Crystal record: BaSrAu2Ga2Sn4 (Amm2)

This crystal was built from BaPtGaSn2 (I4mm; itself a constructed crystal) by replacing 50% of the Ba by Sr in an ordered pattern, then replacing Pt by Au.

Structure relaxed by r2SCAN in our DFT code. Relaxed separately: the hybrid HSE06 (our DFT code), PBEsol (our DFT code) and the machine-learned potential PET-OMat-S.

Computing times, on virtual CPUs of a shared AMD EPYC server
Method | k-points | One run
r2SCAN (our DFT code) | 6×6×5 | 2.5 min on 1 CPU
PBEsol (our DFT code) | 6×6×5 | 91 s on 1 CPU
rMS-RPBEl (VASP) | 6×6×5 | not given
r2SCAN+rVV10 (our DFT code) | 6×6×5 | 92 s on 6 CPUs
HSE06 (our DFT code) | 6×6×5 | 90 s on 8 CPUs
PET-OMat-S | n/a | under 1 s on 1 CPU
One run is the wall time to compute the 10-atom cell from scratch, at fixed geometry with those k-points, plus any analysis of its bands, orbitals and charges, which differs between methods.

HSE06 tends to make a metal's bands too wide and its moments too large, so a GGA is often nearer to measurement. The density of states is a broadened average over interpolated bands, and can be 20% or more from the value at the Fermi level itself.

Orthorhombic, Amm2 (No. 38), with a = 6.779 Å, b = 6.759 Å, c = 11.252 Å
Ga 2a (0, 0, 0.4026), 2b (1/2, 0, 0.9027)
Sn 8f (0.248, 1/4, 0.2603)
Sr 2a (0, 0, 0.0103)
Ba 2b (1/2, 0, 0.5076)
Au 2b (1/2, 0, 0.1271), 2a (0, 0, 0.6261)

Property | Method and value
Formation energy (eV/atom) | r2SCAN gives −0.552, HSE06 gives −0.532, PBEsol gives −0.569, PET-OMat-S gives −0.534
Volume per atom (Å³) | r2SCAN gives 25.78, HSE06 gives 25.79, PBEsol gives 25.12, PET-OMat-S gives 26.56
Bulk modulus (GPa) | PBEsol gives 61, PET-OMat-S gives 51
Density of states at E_F (states/eV per atom) | r2SCAN gives 0.35, HSE06 gives 0.27, PBEsol gives 0.37
Highest phonon at Γ (cm⁻¹) | r2SCAN gives 199, HSE06 gives 203, PBEsol gives 204, PET-OMat-S gives 189

It has no band gap in r2SCAN. It has none in HSE06 either. With 7×7×6 k-points in place of 6×6×5, r2SCAN gives a density of states at E_F of 0.31 states/eV per atom.

At 0 K, r2SCAN finds no imaginary vibration at the zone centre.